Relaxed surfaces of Zn11Te10Sb2Sn3Ge4 (P3m1)

Miller indices refer to the conventional cell with roughly a = 4.3 Å, c = 52.7 Å. A slab's termination, or an adsorbate's site, needn't be the most stable one. Unless it was free, the lattice is the bulk crystal's, which may come from another functional.

A (0001) slab (4 Ge, 2 Sb, 3 Sn, 10 Te and 11 Zn atoms), relaxed in r2SCAN+rVV10 with the first 24 atoms held:
30
Lattice="4.3081 0 0 -2.154 3.7309 0 0 0 64.3128" pbc="T T F"
Ge 0 0 11.562
Sn 0 0 14.199
Ge 0 2.487 15.091
Sn 0 2.487 17.731
Ge 2.154 1.244 18.606
Ge 2.154 1.244 21.056
Sb 0 0 22.065
Zn 0 0 24.71
Te 0 2.487 25.588
Zn 0 2.487 28.235
Te 2.154 1.244 29.097
Zn 2.154 1.244 31.742
Te 0 0 32.605
Zn 0 0 35.25
Te 0 2.487 36.113
Zn 0 2.487 38.758
Te 2.154 1.244 39.62
Zn 2.154 1.244 42.265
Te 0 0 43.128
Zn 0 0 45.772
Te 0 2.487 46.635
Zn 0 2.487 49.28
Te 2.154 1.244 50.142
Zn 2.154 1.244 52.787
Zn 0 2.487 7.738
Sb 2.154 1.244 7.849
Sn 2.154 1.244 10.679
Te 0 0 53.632
Zn 0 0 56.316
Te 0 2.487 57.189

A (0001) slab (4 Ge, 2 Sb, 3 Sn, 10 Te and 11 Zn atoms), relaxed in r2SCAN+rVV10 with the first 24 atoms held:
30
Lattice="4.3081 0 0 -2.154 3.7309 0 0 0 64.3323" pbc="T T F"
Te 2.154 1.244 11.527
Zn 2.154 1.244 14.173
Te 0 0 15.035
Zn 0 0 17.68
Te 0 2.487 18.543
Zn 0 2.487 21.188
Te 2.154 1.244 22.051
Zn 2.154 1.244 24.695
Te 0 0 25.558
Zn 0 0 28.203
Te 0 2.487 29.065
Zn 0 2.487 31.71
Te 2.154 1.244 32.573
Zn 2.154 1.244 35.218
Te 0 0 36.08
Zn 0 0 38.725
Te 0 2.487 39.603
Zn 0 2.487 42.268
Sb 2.154 1.244 43.01
Sn 2.154 1.244 45.787
Ge 0 0 46.69
Sn 0 0 49.327
Ge 0 2.487 50.218
Sn 0 2.487 52.858
Zn 0 0 7.267
Te 0 2.487 7.981
Zn 0 2.487 10.681
Ge 2.154 1.244 53.732
Ge 2.154 1.244 56.179
Sb 0 0 57.333

A (10-10) slab (12 Ge, 6 Sb, 9 Sn, 30 Te and 33 Zn atoms), relaxed in r2SCAN+rVV10 with the first 30 atoms held:
90
Lattice="4.3081 0 0 0 52.6971 0 0 0 24.2291" pbc="T T F"
Te 0 0.908 10.871
Zn 0 3.556 10.871
Te 0 11.433 10.871
Zn 0 14.078 10.871
Te 0 21.956 10.871
Zn 0 24.601 10.871
Te 0 32.494 10.871
Zn 0 35.158 10.871
Ge 0 43.109 10.871
Sn 0 45.749 10.871
Te 2.154 4.418 12.115
Zn 2.154 7.063 12.115
Te 2.154 14.941 12.115
Zn 2.154 17.586 12.115
Te 2.154 25.463 12.115
Zn 2.154 28.108 12.115
Sb 2.154 35.9 12.115
Sn 2.154 38.678 12.115
Ge 2.154 46.624 12.115
Ge 2.154 49.074 12.115
Zn 0 0.03 13.358
Te 0 7.926 13.358
Zn 0 10.571 13.358
Te 0 18.448 13.358
Zn 0 21.093 13.358
Te 0 28.971 13.358
Zn 0 31.615 13.358
Ge 0 39.58 13.358
Sn 0 42.217 13.358
Sb 0 50.083 13.358
Te 2.154 11.197 6.931
Te 2.154 21.725 6.928
Ge 2.154 42.939 6.879
Te 2.154 0.554 7.037
Te 2.154 32.393 6.963
Zn 2.154 34.805 7.61
Zn 2.154 13.532 7.668
Zn 2.154 24.068 7.668
Sn 2.154 45.432 7.681
Zn 2.154 2.899 7.754
Ge 0 49.325 8.1
Te 0 4.318 8.279
Te 0 14.894 8.302
Te 0 25.418 8.306
Sb 0 36.013 8.333
Ge 0 46.814 8.387
Sn 0 38.753 8.513
Zn 0 6.767 8.988
Zn 0 17.346 9
Zn 0 27.881 9.014
Zn 2.154 10.772 9.435
Zn 2.154 21.336 9.433
Zn 2.154 31.923 9.461
Sn 2.154 42.398 9.514
Te 2.154 8.009 9.623
Te 2.154 18.566 9.641
Te 2.154 29.101 9.634
Ge 2.154 39.739 9.621
Sb 2.154 50.018 9.639
Zn 2.154 52.667 9.567
Te 2.154 11.61 14.504
Te 2.154 22.141 14.494
Te 2.154 32.771 14.503
Te 2.154 1.013 14.563
Sn 2.154 45.681 14.638
Zn 2.154 3.806 14.711
Zn 2.154 14.422 14.722
Zn 2.154 24.995 14.725
Ge 2.154 42.915 14.7
Zn 2.154 36.157 14.777
Ge 0 48.704 15.738
Zn 0 6.892 15.884
Zn 0 17.462 15.898
Zn 0 28.001 15.905
Te 0 4.312 16.043
Zn 2.154 30.867 16.042
Sn 0 39.226 15.966
Te 0 14.871 16.061
Te 0 25.395 16.066
Ge 0 46.232 16.128
Zn 2.154 51.758 16.128
Zn 2.154 9.784 16.156
Zn 2.154 20.334 16.155
Sb 0 36.446 16.326
Ge 2.154 40.77 16.569
Sb 2.154 49.516 17.221
Te 2.154 7.671 17.325
Te 2.154 18.224 17.338
Te 2.154 28.787 17.303
Sn 2.154 43.28 17.44

A (10-11) slab (12 Ge, 6 Sb, 9 Sn, 30 Te and 33 Zn atoms), relaxed in r2SCAN+rVV10 with the first 30 atoms held:
90
Lattice="4.3081 0 0 2.154 52.829 0 0 0 24.8892" pbc="T T F"
Te 4.308 7.379 10.864
Te 2.154 24.96 10.862
Ge 4.308 42.65 10.867
Zn 2.154 27.599 11.048
Zn 4.308 10.017 11.05
Sn 4.308 45.283 11.054
Te 2.154 0.291 11.609
Te 4.308 17.875 11.607
Sb 2.154 35.371 11.599
Zn 2.154 2.932 11.796
Zn 4.308 20.514 11.794
Sn 2.154 38.142 11.795
Te 4.308 28.371 12.35
Te 2.154 10.79 12.352
Ge 2.154 46.068 12.356
Zn 2.154 13.428 12.539
Zn 4.308 31.009 12.537
Ge 2.154 48.512 12.529
Te 4.308 3.704 13.097
Te 2.154 21.286 13.095
Ge 4.308 38.954 13.099
Zn 4.308 6.343 13.284
Zn 2.154 23.924 13.282
Sn 4.308 41.584 13.285
Te 4.308 14.201 13.84
Te 2.154 31.798 13.839
Sb 4.308 49.431 13.841
Zn 4.308 16.839 14.027
Zn 2.154 34.455 14.027
Zn 4.308 52.069 14.028
Ge 2.154 42.771 6.873
Te 2.154 7.389 6.96
Te 4.308 24.961 6.96
Sb 4.308 35.617 7.552
Te 2.154 18.004 7.674
Te 4.308 0.317 7.785
Zn 2.154 9.658 7.857
Zn 4.308 27.245 7.867
Sn 2.154 45.192 7.866
Sn 4.308 38.145 8.442
Te 4.308 11.008 8.556
Zn 2.154 20.299 8.623
Te 2.154 28.577 8.555
Ge 4.308 49.051 8.554
Zn 4.308 2.627 8.684
Ge 4.308 46.526 8.653
Te 2.154 3.975 9.394
Zn 2.154 6.67 9.407
Zn 4.308 13.402 9.421
Te 4.308 21.586 9.415
Zn 4.308 24.298 9.417
Zn 2.154 30.992 9.447
Ge 2.154 39.343 9.372
Sn 2.154 42.027 9.456
Te 2.154 14.589 10.15
Zn 2.154 17.371 10.103
Te 4.308 32.198 10.113
Sb 2.154 49.645 10.132
Zn 4.308 35.148 10.157
Zn 2.154 52.294 10.215
Te 2.154 7.316 14.507
Te 4.308 24.933 14.493
Ge 2.154 42.176 14.679
Sn 2.154 44.946 14.811
Zn 2.154 10.099 14.908
Zn 4.308 27.855 14.939
Sb 4.308 35.459 15.236
Te 4.308 0.087 15.335
Te 2.154 17.76 15.27
Zn 4.308 2.755 15.572
Zn 2.154 20.465 15.595
Sn 4.308 38.327 15.656
Zn 2.154 5.437 16.076
Zn 4.308 23.081 16.069
Ge 4.308 47.869 16.107
Te 4.308 10.444 16.291
Zn 4.308 13.032 16.287
Te 2.154 28.093 16.312
Zn 2.154 30.736 16.335
Ge 4.308 45.382 16.346
Ge 2.154 39.776 16.431
Zn 2.154 15.865 16.844
Zn 2.154 50.861 16.801
Zn 4.308 33.703 16.992
Te 2.154 3.239 17.114
Te 4.308 20.876 17.132
Sn 2.154 42.223 17.428
Sb 2.154 48.53 17.667
Te 2.154 13.661 17.816
Te 4.308 31.374 17.794

A (0001) slab (16 Ge, 8 Sb, 12 Sn, 40 Te and 44 Zn atoms), relaxed in r2SCAN+rVV10 with the first 96 atoms held:
120
Lattice="8.6161 0 0 -4.3081 7.4618 0 0 0 64.3323" pbc="T T F"
Te 2.154 1.244 11.527
Te 6.462 1.244 11.527
Te 0 4.975 11.527
Te 4.308 4.975 11.527
Zn 2.154 1.244 14.173
Zn 6.462 1.244 14.173
Zn 0 4.975 14.173
Zn 4.308 4.975 14.173
Te 0 0 15.035
Te 4.308 0 15.035
Te -2.154 3.731 15.035
Te 2.154 3.731 15.035
Zn 0 0 17.68
Zn 4.308 0 17.68
Zn -2.154 3.731 17.68
Zn 2.154 3.731 17.68
Te 0 2.487 18.543
Te 4.308 2.487 18.543
Te -2.154 6.218 18.543
Te 2.154 6.218 18.543
Zn 0 2.487 21.188
Zn 4.308 2.487 21.188
Zn -2.154 6.218 21.188
Zn 2.154 6.218 21.188
Te 2.154 1.244 22.051
Te 6.462 1.244 22.051
Te 0 4.975 22.051
Te 4.308 4.975 22.051
Zn 2.154 1.244 24.695
Zn 6.462 1.244 24.695
Zn 0 4.975 24.695
Zn 4.308 4.975 24.695
Te 0 0 25.558
Te 4.308 0 25.558
Te -2.154 3.731 25.558
Te 2.154 3.731 25.558
Zn 0 0 28.203
Zn 4.308 0 28.203
Zn -2.154 3.731 28.203
Zn 2.154 3.731 28.203
Te 0 2.487 29.065
Te 4.308 2.487 29.065
Te -2.154 6.218 29.065
Te 2.154 6.218 29.065
Zn 0 2.487 31.71
Zn 4.308 2.487 31.71
Zn -2.154 6.218 31.71
Zn 2.154 6.218 31.71
Te 2.154 1.244 32.573
Te 6.462 1.244 32.573
Te 0 4.975 32.573
Te 4.308 4.975 32.573
Zn 2.154 1.244 35.218
Zn 6.462 1.244 35.218
Zn 0 4.975 35.218
Zn 4.308 4.975 35.218
Te 0 0 36.08
Te 4.308 0 36.08
Te -2.154 3.731 36.08
Te 2.154 3.731 36.08
Zn 0 0 38.725
Zn 4.308 0 38.725
Zn -2.154 3.731 38.725
Zn 2.154 3.731 38.725
Te 0 2.487 39.603
Te 4.308 2.487 39.603
Te -2.154 6.218 39.603
Te 2.154 6.218 39.603
Zn 0 2.487 42.268
Zn 4.308 2.487 42.268
Zn -2.154 6.218 42.268
Zn 2.154 6.218 42.268
Sb 2.154 1.244 43.01
Sb 6.462 1.244 43.01
Sb 0 4.975 43.01
Sb 4.308 4.975 43.01
Sn 2.154 1.244 45.787
Sn 6.462 1.244 45.787
Sn 0 4.975 45.787
Sn 4.308 4.975 45.787
Ge 0 0 46.69
Ge 4.308 0 46.69
Ge -2.154 3.731 46.69
Ge 2.154 3.731 46.69
Sn 0 0 49.327
Sn 4.308 0 49.327
Sn -2.154 3.731 49.327
Sn 2.154 3.731 49.327
Ge 0 2.487 50.218
Ge 4.308 2.487 50.218
Ge -2.154 6.218 50.218
Ge 2.154 6.218 50.218
Sn 0 2.487 52.858
Sn 4.308 2.487 52.858
Sn -2.154 6.218 52.858
Sn 2.154 6.218 52.858
Zn 2.148 3.727 5.039
Zn 4.46 0.088 7.92
Zn 8.467 0.088 7.922
Zn 6.464 3.558 7.922
Te 0.197 2.601 7.966
Te 4.114 2.601 7.965
Te 2.156 5.993 7.965
Te -2.153 6.219 7.986
Zn 0.006 2.491 10.613
Zn 4.302 2.491 10.612
Zn 2.154 6.211 10.612
Zn -2.154 6.218 10.668
Ge 2.154 1.244 53.733
Ge 6.462 1.244 53.733
Ge 0 4.975 53.733
Ge 4.308 4.975 53.733
Ge 2.154 1.244 56.178
Ge 6.462 1.244 56.178
Ge 0 4.975 56.178
Ge 4.308 4.975 56.178
Sb 0 0 57.333
Sb 4.308 0 57.333
Sb -2.154 3.731 57.333
Sb 2.154 3.731 57.333
